Relaxed structures: amorphous InYO3 on 4H-SiC

The learned potential PET-MAD made the insulator by melting and quenching. DFT then relaxed each cell, the stacks only partly.

A periodic stack with two interfaces, and hydrogen caps where the channel is cut (C120H24In20O72Si120Y20), relaxed in r2SCAN:
376
Lattice="9.2284 5.328 0 -9.2284 5.328 0 0 0 45.0484" pbc="T T T"
Si -6.131 5.331 0.041
Si 3.113 5.304 -0.004
Si -1.536 2.66 0.057
C 0.002 1.761 0.621
C -4.578 4.447 0.613
C -1.505 4.434 0.641
C 1.562 4.426 0.617
C 4.658 4.426 0.604
C -6.133 7.102 0.633
C -3.043 7.105 0.581
C 0.031 7.095 0.574
C 3.084 7.11 0.572
C 6.151 7.093 0.613
C -1.52 9.753 0.562
C 1.536 9.767 0.584
Si 0.002 1.77 2.511
Si 3.082 1.778 2.513
Si -4.605 4.441 2.506
Si -1.532 4.439 2.521
Si 1.541 4.436 2.504
Si 4.626 4.437 2.501
Si -3.071 7.105 2.494
Si 0.007 7.103 2.493
Si 3.074 7.107 2.486
Si 6.147 7.097 2.509
Si -1.537 9.764 2.489
Si 1.533 9.766 2.498
C -1.538 0.888 3.142
C 1.538 0.888 3.142
C -6.152 3.552 3.142
C -3.076 3.552 3.142
C 0 3.552 3.142
C 3.076 3.552 3.142
C 6.152 3.552 3.142
C -4.614 6.216 3.142
C -1.538 6.216 3.142
C 1.538 6.216 3.142
C 4.614 6.216 3.142
C 0 8.88 3.142
Si -1.538 0.888 5.036
Si 1.538 0.888 5.036
Si -6.152 3.552 5.036
Si -3.076 3.552 5.036
Si 0 3.552 5.036
Si 3.076 3.552 5.036
Si 6.152 3.552 5.036
Si -4.614 6.216 5.036
Si -1.538 6.216 5.036
Si 1.538 6.216 5.036
Si 4.614 6.216 5.036
Si 0 8.88 5.036
C -3.076 1.776 5.666
C 0 1.776 5.666
C 3.076 1.776 5.666
C -7.69 4.44 5.666
C -4.614 4.44 5.666
C -1.538 4.44 5.666
C 1.538 4.44 5.666
C 4.614 4.44 5.666
C 7.69 4.44 5.666
C -3.076 7.104 5.666
C 0 7.104 5.666
C 3.076 7.104 5.666
Si -3.076 1.776 7.554
Si 0 1.776 7.554
Si 3.076 1.776 7.554
Si -7.69 4.44 7.554
Si -4.614 4.44 7.554
Si -1.538 4.44 7.554
Si 1.538 4.44 7.554
Si 4.614 4.44 7.554
Si 7.69 4.44 7.554
Si -3.076 7.104 7.554
Si 0 7.104 7.554
Si 3.076 7.104 7.554
C 0 0 8.178
C -4.614 2.664 8.178
C -1.538 2.664 8.178
C 1.538 2.664 8.178
C 4.614 2.664 8.178
C -6.152 5.328 8.178
C -3.076 5.328 8.178
C 0 5.328 8.178
C 3.076 5.328 8.178
C 6.152 5.328 8.178
C -1.538 7.992 8.178
C 1.538 7.992 8.178
Si 0 0 10.071
Si -4.614 2.664 10.071
Si -1.538 2.664 10.071
Si 1.538 2.664 10.071
Si 4.614 2.664 10.071
Si -6.152 5.328 10.071
Si -3.076 5.328 10.071
Si 0 5.328 10.071
Si 3.076 5.328 10.071
Si 6.152 5.328 10.071
Si -1.538 7.992 10.071
Si 1.538 7.992 10.071
C -3.076 1.776 10.702
C 0 1.776 10.702
C 3.076 1.776 10.702
C -7.69 4.44 10.702
C -4.614 4.44 10.702
C -1.538 4.44 10.702
C 1.538 4.44 10.702
C 4.614 4.44 10.702
C 7.69 4.44 10.702
C -3.076 7.104 10.702
C 0 7.104 10.702
C 3.076 7.104 10.702
H -3.076 1.776 11.772
H 0 1.776 11.772
H 3.076 1.776 11.772
H -7.69 4.44 11.772
H -4.614 4.44 11.772
H -1.538 4.44 11.772
H 1.538 4.44 11.772
H 4.614 4.44 11.772
H 7.69 4.44 11.772
H -3.076 7.104 11.772
H 0 7.104 11.772
H 3.076 7.104 11.772
H -3.076 1.776 15.632
H 0 1.776 15.632
H 3.076 1.776 15.632
H -7.69 4.44 15.632
H -4.614 4.44 15.632
H -1.538 4.44 15.632
H 1.538 4.44 15.632
H 4.614 4.44 15.632
H 7.69 4.44 15.632
H -3.076 7.104 15.632
H 0 7.104 15.632
H 3.076 7.104 15.632
C -3.076 1.776 16.702
C 0 1.776 16.702
C 3.076 1.776 16.702
C -7.69 4.44 16.702
C -4.614 4.44 16.702
C -1.538 4.44 16.702
C 1.538 4.44 16.702
C 4.614 4.44 16.702
C 7.69 4.44 16.702
C -3.076 7.104 16.702
C 0 7.104 16.702
C 3.076 7.104 16.702
Si 0 0 17.333
Si -4.614 2.664 17.333
Si -1.538 2.664 17.333
Si 1.538 2.664 17.333
Si 4.614 2.664 17.333
Si -6.152 5.328 17.333
Si -3.076 5.328 17.333
Si 0 5.328 17.333
Si 3.076 5.328 17.333
Si 6.152 5.328 17.333
Si -1.538 7.992 17.333
Si 1.538 7.992 17.333
C 0 0 19.227
C -4.614 2.664 19.227
C -1.538 2.664 19.227
C 1.538 2.664 19.227
C 4.614 2.664 19.227
C -6.152 5.328 19.227
C -3.076 5.328 19.227
C 0 5.328 19.227
C 3.076 5.328 19.227
C 6.152 5.328 19.227
C -1.538 7.992 19.227
C 1.538 7.992 19.227
Si -3.076 1.776 19.85
Si 0 1.776 19.85
Si 3.076 1.776 19.85
Si -7.69 4.44 19.85
Si -4.614 4.44 19.85
Si -1.538 4.44 19.85
Si 1.538 4.44 19.85
Si 4.614 4.44 19.85
Si 7.69 4.44 19.85
Si -3.076 7.104 19.85
Si 0 7.104 19.85
Si 3.076 7.104 19.85
C -3.076 1.776 21.738
C 0 1.776 21.738
C 3.076 1.776 21.738
C -7.69 4.44 21.738
C -4.614 4.44 21.738
C -1.538 4.44 21.738
C 1.538 4.44 21.738
C 4.614 4.44 21.738
C 7.69 4.44 21.738
C -3.076 7.104 21.738
C 0 7.104 21.738
C 3.076 7.104 21.738
Si -1.538 0.888 22.369
Si 1.538 0.888 22.369
Si -6.152 3.552 22.369
Si -3.076 3.552 22.369
Si 0 3.552 22.369
Si 3.076 3.552 22.369
Si 6.152 3.552 22.369
Si -4.614 6.216 22.369
Si -1.538 6.216 22.369
Si 1.538 6.216 22.369
Si 4.614 6.216 22.369
Si 0 8.88 22.369
C -1.538 0.888 24.262
C 1.538 0.888 24.262
C -6.152 3.552 24.262
C -3.076 3.552 24.262
C 0 3.552 24.262
C 3.076 3.552 24.262
C 6.152 3.552 24.262
C -4.614 6.216 24.262
C -1.538 6.216 24.262
C 1.538 6.216 24.262
C 4.614 6.216 24.262
C 0 8.88 24.262
Si -3.081 1.786 24.895
Si -0.004 1.771 24.908
Si 3.074 1.779 24.912
Si -7.696 4.443 24.896
Si -4.62 4.44 24.896
Si -1.539 4.436 24.883
Si 1.538 4.441 24.909
Si 4.608 4.438 24.916
Si 7.689 4.439 24.906
Si -3.085 7.108 24.901
Si -0.005 7.1 24.892
Si 3.078 7.099 24.903
C -3.099 1.811 26.778
C -0.024 1.766 26.825
C 3.051 1.788 26.818
C -1.55 4.434 26.767
C 1.521 4.443 26.822
C 4.592 4.445 26.83
C 7.669 4.438 26.816
C -4.642 4.452 26.783
C -3.106 7.109 26.802
C -0.023 7.096 26.791
C 3.063 7.101 26.801
C 1.512 9.772 26.797
Si -1.566 2.673 27.419
Si -6.18 5.333 27.423
Si -3.089 5.318 27.366
Si -0.032 5.316 27.404
Si 6.127 5.378 27.399
Si -1.568 7.976 27.426
Si 1.522 7.987 27.369
Si -4.64 2.688 27.451
Si 1.506 2.667 27.451
Si 4.588 2.667 27.479
Si 3.053 5.339 27.475
Si 9.202 5.316 27.453
O -3.047 5.288 28.998
O 6.147 5.518 29.011
O 1.485 8.005 29.015
O -1.509 2.738 29.084
O 1.454 2.682 29.103
O -4.682 2.773 29.074
O -6.227 5.327 29.068
O -0.112 5.307 29.075
O 3.025 5.325 29.14
O -1.556 7.946 29.081
O 4.539 2.62 29.153
O -0.031 10.604 29.158
In 0.105 7.016 30.249
In -0.145 1.709 30.334
Y 6.939 4.249 30.446
In -1.643 4.474 30.383
Y -4.537 6.007 30.431
In 4.161 6.695 30.476
Y 1.693 9.571 30.527
Y 2.929 3.542 30.561
O 4.826 4.85 31.314
O -0.313 8.71 31.41
O 2.307 7.427 31.568
O 1.431 1.772 31.707
O -2.888 5.479 31.719
O -1.011 3.039 31.808
O -5.822 4.797 31.76
O -0.239 5.724 31.899
O 7.774 5.655 32.002
O -5.043 7.574 32.098
O 4.955 7.786 32.178
O 2.291 4.324 32.719
In -2.505 1.884 32.929
In 1.459 6.211 33.096
In -6.406 6.275 33.136
In 0.511 3.15 33.345
Y 4.645 4.089 33.339
In 3.398 8.614 33.316
Y -1.949 6.285 33.443
Y -0.56 9.44 33.535
O -7.666 4.482 33.694
O -2.664 8.337 33.942
O -0.06 7.288 34.224
O 5.771 5.892 34.414
O 1.753 1.955 34.636
O -1.394 2.8 34.567
O 2.783 6.985 34.665
O -5.411 4.906 34.809
O 0.608 4.593 35.145
O 4.105 3.803 35.496
O -2.53 5.7 35.518
O -0.447 10.376 35.578
Y -1.94 1.147 36.019
Y -7.476 5.224 35.987
In 4.234 6.079 36.049
In 2.167 3.488 36.144
Y 0.782 6.879 36.23
Y -3.085 8.318 36.251
In -1.169 4.253 36.415
In -4.172 4.621 36.459
O -3.976 2.51 36.784
O 5.98 5.064 37.144
O 2.514 5.519 37.194
O 1.422 8.688 37.25
O 1.85 1.8 37.368
O -1.291 7.913 37.479
O -1.122 2.45 37.647
O -5.702 5.02 37.847
O -0.17 5.501 37.775
O -2.783 4.7 38.095
O -4.001 7.734 38.236
In -5.774 6.883 38.915
In -0.267 8.96 38.95
In -1.94 6.419 38.962
Y 2.893 8.506 38.988
Y -2.979 2.607 39.067
Y 0.361 1.86 39.196
Y 5.638 4.567 39.284
Y 1.458 5.324 39.258
O 4.334 6.779 39.45
O 2.13 3.24 39.614
O -8.358 5.14 39.777
O 1.006 7.583 39.846
O 7.186 6.051 40.044
O -2.031 8.415 40.214
O -0.805 5.7 40.627
O -3.033 3.681 40.898
O -5.833 6.366 40.94
O -0.302 2.632 41.062
O 3.191 8.793 41.098
O 4.693 4.388 41.176
O 2.04 5.583 41.28
Y 3.924 6.618 41.847
Y 2.779 3.42 41.948
Y -7.568 4.829 41.941
In 0.413 6.836 41.983
In -1.428 1.132 42.098
In -1.323 4.236 42.081
Y -4.507 4.786 42.056
In -2.998 8.746 42.261
O -0.029 0.028 43.3
O 6.28 5.365 43.292
O -1.405 7.927 43.294
O 1.496 8.107 43.278
O 1.547 2.573 43.425
O -4.595 2.745 43.368
O 3.219 5.234 43.437
O -2.885 5.306 43.39
O 0.004 5.293 43.387
O -4.612 7.946 43.358
O -1.61 2.674 43.467
O -6.137 5.295 43.461
Si 0.001 0.009 44.994
Si 1.548 2.641 45.032
Si -4.598 2.679 45.002
Si -3.015 5.324 45.033
Si 0.034 5.302 45.042
Si 6.18 5.335 45.002
Si -4.603 7.97 45.018
Si -1.493 7.966 44.977
Si 1.551 8 44.966

A periodic stack with two interfaces, and hydrogen caps where the channel is cut (C120H24In20O72Si120Y20), relaxed in r2SCAN:
376
Lattice="9.2284 5.328 0 -9.2284 5.328 0 0 0 44.7983" pbc="T T T"
Si -6.166 5.283 0.024
Si 0.028 5.285 0.002
Si 3.085 5.365 0
Si -4.609 7.973 0
Si 1.534 7.984 0
Si -1.548 7.974 0.052
C -3.058 1.79 0.596
C 0.009 1.8 0.575
C 1.57 4.415 0.608
C 4.632 4.446 0.566
C 7.691 4.444 0.614
C -4.602 4.455 0.63
C -1.534 4.456 0.62
C -6.132 7.076 0.615
C 0.005 7.078 0.616
C 3.093 7.133 0.621
C 1.512 9.76 0.626
C -3.086 7.111 0.653
Si -3.072 1.777 2.501
Si 0.002 1.783 2.493
Si -4.611 4.442 2.513
Si -1.538 4.441 2.51
Si 1.543 4.432 2.504
Si 4.621 4.44 2.496
Si 7.689 4.442 2.511
Si -6.147 7.098 2.511
Si -3.082 7.102 2.527
Si 0.002 7.096 2.513
Si 3.08 7.112 2.51
Si 1.531 9.765 2.515
C -1.538 0.888 3.142
C 1.538 0.888 3.142
C -6.152 3.552 3.142
C -3.076 3.552 3.142
C 0 3.552 3.142
C 3.076 3.552 3.142
C 6.152 3.552 3.142
C -4.614 6.216 3.142
C -1.538 6.216 3.142
C 1.538 6.216 3.142
C 4.614 6.216 3.142
C 0 8.88 3.142
Si -1.538 0.888 5.036
Si 1.538 0.888 5.036
Si -6.152 3.552 5.036
Si -3.076 3.552 5.036
Si 0 3.552 5.036
Si 3.076 3.552 5.036
Si 6.152 3.552 5.036
Si -4.614 6.216 5.036
Si -1.538 6.216 5.036
Si 1.538 6.216 5.036
Si 4.614 6.216 5.036
Si 0 8.88 5.036
C -3.076 1.776 5.666
C 0 1.776 5.666
C 3.076 1.776 5.666
C -7.69 4.44 5.666
C -4.614 4.44 5.666
C -1.538 4.44 5.666
C 1.538 4.44 5.666
C 4.614 4.44 5.666
C 7.69 4.44 5.666
C -3.076 7.104 5.666
C 0 7.104 5.666
C 3.076 7.104 5.666
Si -3.076 1.776 7.554
Si 0 1.776 7.554
Si 3.076 1.776 7.554
Si -7.69 4.44 7.554
Si -4.614 4.44 7.554
Si -1.538 4.44 7.554
Si 1.538 4.44 7.554
Si 4.614 4.44 7.554
Si 7.69 4.44 7.554
Si -3.076 7.104 7.554
Si 0 7.104 7.554
Si 3.076 7.104 7.554
C 0 0 8.178
C -4.614 2.664 8.178
C -1.538 2.664 8.178
C 1.538 2.664 8.178
C 4.614 2.664 8.178
C -6.152 5.328 8.178
C -3.076 5.328 8.178
C 0 5.328 8.178
C 3.076 5.328 8.178
C 6.152 5.328 8.178
C -1.538 7.992 8.178
C 1.538 7.992 8.178
Si 0 0 10.071
Si -4.614 2.664 10.071
Si -1.538 2.664 10.071
Si 1.538 2.664 10.071
Si 4.614 2.664 10.071
Si -6.152 5.328 10.071
Si -3.076 5.328 10.071
Si 0 5.328 10.071
Si 3.076 5.328 10.071
Si 6.152 5.328 10.071
Si -1.538 7.992 10.071
Si 1.538 7.992 10.071
C -3.076 1.776 10.702
C 0 1.776 10.702
C 3.076 1.776 10.702
C -7.69 4.44 10.702
C -4.614 4.44 10.702
C -1.538 4.44 10.702
C 1.538 4.44 10.702
C 4.614 4.44 10.702
C 7.69 4.44 10.702
C -3.076 7.104 10.702
C 0 7.104 10.702
C 3.076 7.104 10.702
H -3.076 1.776 11.772
H 0 1.776 11.772
H 3.076 1.776 11.772
H -7.69 4.44 11.772
H -4.614 4.44 11.772
H -1.538 4.44 11.772
H 1.538 4.44 11.772
H 4.614 4.44 11.772
H 7.69 4.44 11.772
H -3.076 7.104 11.772
H 0 7.104 11.772
H 3.076 7.104 11.772
H -3.076 1.776 15.632
H 0 1.776 15.632
H 3.076 1.776 15.632
H -7.69 4.44 15.632
H -4.614 4.44 15.632
H -1.538 4.44 15.632
H 1.538 4.44 15.632
H 4.614 4.44 15.632
H 7.69 4.44 15.632
H -3.076 7.104 15.632
H 0 7.104 15.632
H 3.076 7.104 15.632
C -3.076 1.776 16.702
C 0 1.776 16.702
C 3.076 1.776 16.702
C -7.69 4.44 16.702
C -4.614 4.44 16.702
C -1.538 4.44 16.702
C 1.538 4.44 16.702
C 4.614 4.44 16.702
C 7.69 4.44 16.702
C -3.076 7.104 16.702
C 0 7.104 16.702
C 3.076 7.104 16.702
Si 0 0 17.333
Si -4.614 2.664 17.333
Si -1.538 2.664 17.333
Si 1.538 2.664 17.333
Si 4.614 2.664 17.333
Si -6.152 5.328 17.333
Si -3.076 5.328 17.333
Si 0 5.328 17.333
Si 3.076 5.328 17.333
Si 6.152 5.328 17.333
Si -1.538 7.992 17.333
Si 1.538 7.992 17.333
C 0 0 19.227
C -4.614 2.664 19.227
C -1.538 2.664 19.227
C 1.538 2.664 19.227
C 4.614 2.664 19.227
C -6.152 5.328 19.227
C -3.076 5.328 19.227
C 0 5.328 19.227
C 3.076 5.328 19.227
C 6.152 5.328 19.227
C -1.538 7.992 19.227
C 1.538 7.992 19.227
Si -3.076 1.776 19.85
Si 0 1.776 19.85
Si 3.076 1.776 19.85
Si -7.69 4.44 19.85
Si -4.614 4.44 19.85
Si -1.538 4.44 19.85
Si 1.538 4.44 19.85
Si 4.614 4.44 19.85
Si 7.69 4.44 19.85
Si -3.076 7.104 19.85
Si 0 7.104 19.85
Si 3.076 7.104 19.85
C -3.076 1.776 21.738
C 0 1.776 21.738
C 3.076 1.776 21.738
C -7.69 4.44 21.738
C -4.614 4.44 21.738
C -1.538 4.44 21.738
C 1.538 4.44 21.738
C 4.614 4.44 21.738
C 7.69 4.44 21.738
C -3.076 7.104 21.738
C 0 7.104 21.738
C 3.076 7.104 21.738
Si -1.538 0.888 22.368
Si 1.538 0.888 22.368
Si -6.152 3.552 22.368
Si -3.076 3.552 22.368
Si 0 3.552 22.368
Si 3.076 3.552 22.368
Si 6.152 3.552 22.368
Si -4.614 6.216 22.368
Si -1.538 6.216 22.368
Si 1.538 6.216 22.368
Si 4.614 6.216 22.368
Si 0 8.88 22.368
C -1.538 0.888 24.262
C 1.538 0.888 24.262
C -6.152 3.552 24.262
C -3.076 3.552 24.262
C 0 3.552 24.262
C 3.076 3.552 24.262
C 6.152 3.552 24.262
C -4.614 6.216 24.262
C -1.538 6.216 24.262
C 1.538 6.216 24.262
C 4.614 6.216 24.262
C 0 8.88 24.262
Si -3.077 1.779 24.894
Si -0.007 1.773 24.905
Si 3.078 1.776 24.902
Si -7.694 4.449 24.912
Si -4.614 4.438 24.909
Si -1.547 4.434 24.9
Si 1.543 4.431 24.867
Si 4.61 4.436 24.882
Si 7.686 4.437 24.919
Si -3.072 7.101 24.902
Si 0.005 7.108 24.884
Si 3.072 7.096 24.899
C 1.534 4.402 26.729
C -0.031 1.769 26.816
C 3.083 1.779 26.802
C -4.615 4.428 26.805
C -1.556 4.43 26.808
C 4.593 4.425 26.754
C 7.665 4.433 26.844
C -7.702 4.474 26.813
C -3.06 7.097 26.796
C 0.023 7.108 26.763
C 3.057 7.076 26.799
C 6.133 7.104 26.785
Si 0.019 5.314 27.301
Si 1.524 2.642 27.391
Si -1.576 2.651 27.435
Si 3.047 5.273 27.399
Si 6.086 5.327 27.4
Si -4.59 7.991 27.397
Si -1.507 7.963 27.437
Si 1.552 8.027 27.406
Si 4.58 7.971 27.408
Si -6.131 5.338 27.456
Si -3.089 5.335 27.462
Si 9.192 5.331 27.48
O 0.132 5.289 28.922
O 2.995 5.098 29.044
O 5.874 5.412 29.023
O -4.495 7.995 29.044
O 1.567 8.159 29.042
O -1.654 2.61 29.142
O 1.458 2.631 29.054
O -6.067 5.372 29.082
O -3.12 5.373 29.106
O -1.372 7.836 29.068
O 4.509 7.92 29.052
O 9.128 5.369 29.151
In -0.213 3.693 30.166
In 3.111 3.075 30.297
In 7.353 5.82 30.372
In 4.137 6.188 30.4
Y 0.414 6.917 30.355
Y -7.556 4.731 30.47
Y -2.894 7.344 30.533
Y -3.907 3.894 30.552
O -1.225 5.359 31.238
O 6.681 4.04 31.382
O 5.737 7.163 31.405
O 2.292 6.585 31.523
O 1.259 3.408 31.596
O -5.787 3.858 31.665
O 3.917 4.446 31.746
O -4.88 7.078 31.666
O 0.464 8.627 31.69
O -0.975 1.027 32.214
O -7.46 5.599 32.704
In 2.141 4.95 32.821
In -5.399 5.498 33.022
Y -1.044 9.463 33.02
O -2.228 7.462 33.094
O -3.5 4.382 33.211
Y 0.747 2.03 33.344
Y 5.032 3.252 33.325
In -1.452 5.457 33.335
Y 2.084 8.085 33.252
Y -2.774 1.956 33.471
O -1.026 3.373 33.811
O 0.699 6.035 33.939
O 6.324 5.044 34.175
O 2.485 3.442 34.307
O 3.567 6.591 34.422
O 0.403 8.731 34.535
O -4.65 6.727 34.649
O -5.986 4.291 35.06
O -0.254 1.156 35.184
In -3.763 4.886 35.421
O -1.84 5.516 35.515
O -3.187 2.724 35.859
In -0.831 3.159 35.918
Y 2.45 5.111 35.929
Y -0.285 7.013 35.957
Y -8.304 4.821 36.12
In 3.833 7.87 36.093
In 6.369 4.913 36.213
O 4.455 4.024 36.421
O 0.45 4.668 36.61
Y -5.564 7.265 36.61
O 1.857 7.283 36.552
O -1.139 9.172 36.689
O 1.738 1.29 37.22
O -4.411 5.416 37.472
O -0.898 2.666 37.966
O 6.117 5.542 38.19
O 4.108 8.098 38.174
O 2.615 5.294 38.252
O -0.339 6.969 38.282
O 1.304 9.466 38.365
Y -2.937 2.387 38.617
O -5.136 7.605 38.718
In 4.402 4.324 38.823
Y -0.023 4.773 38.825
In 1.877 7.259 38.77
Y -0.97 9.102 38.93
In 0.774 1.553 39.035
In -5.911 4.613 39.081
In -3.366 6.358 39.128
O -2.139 4.668 39.705
O -2.828 8.258 39.761
O -0.695 0.459 40.139
O 0.838 3.252 40.149
O -7.038 5.988 40.416
O 2.765 8.324 40.5
O 1.093 6.004 40.571
O -4.493 5.379 40.678
O -3.191 2.121 40.812
O 4.187 4.642 40.897
O -0.457 8.598 40.994
Y 3.95 6.808 41.637
In -3.086 4.053 41.73
Y 1.843 4.258 41.73
Y 1.29 9.693 41.688
Y -3.055 8.89 41.824
In -1.452 1.2 41.905
In -5.711 6.634 41.913
In -0.095 6.915 42.069
O -0.067 0.08 43.133
O 1.784 2.553 43.099
O -4.522 2.801 43.148
O -1.571 2.851 43.1
O 0.135 5.185 43.149
O 6.254 5.397 43.069
O -4.586 7.948 43.102
O 1.471 7.967 43.15
O -6.305 5.165 43.189
O -3.057 5.476 43.16
O 3.068 5.485 43.177
O -1.627 7.917 43.218
Si 1.592 2.63 44.741
Si -0.013 0.018 44.785
Si -4.591 2.705 44.782
Si -1.533 2.713 44.765
Si -3.068 5.356 44.784
Si 6.178 5.354 44.76
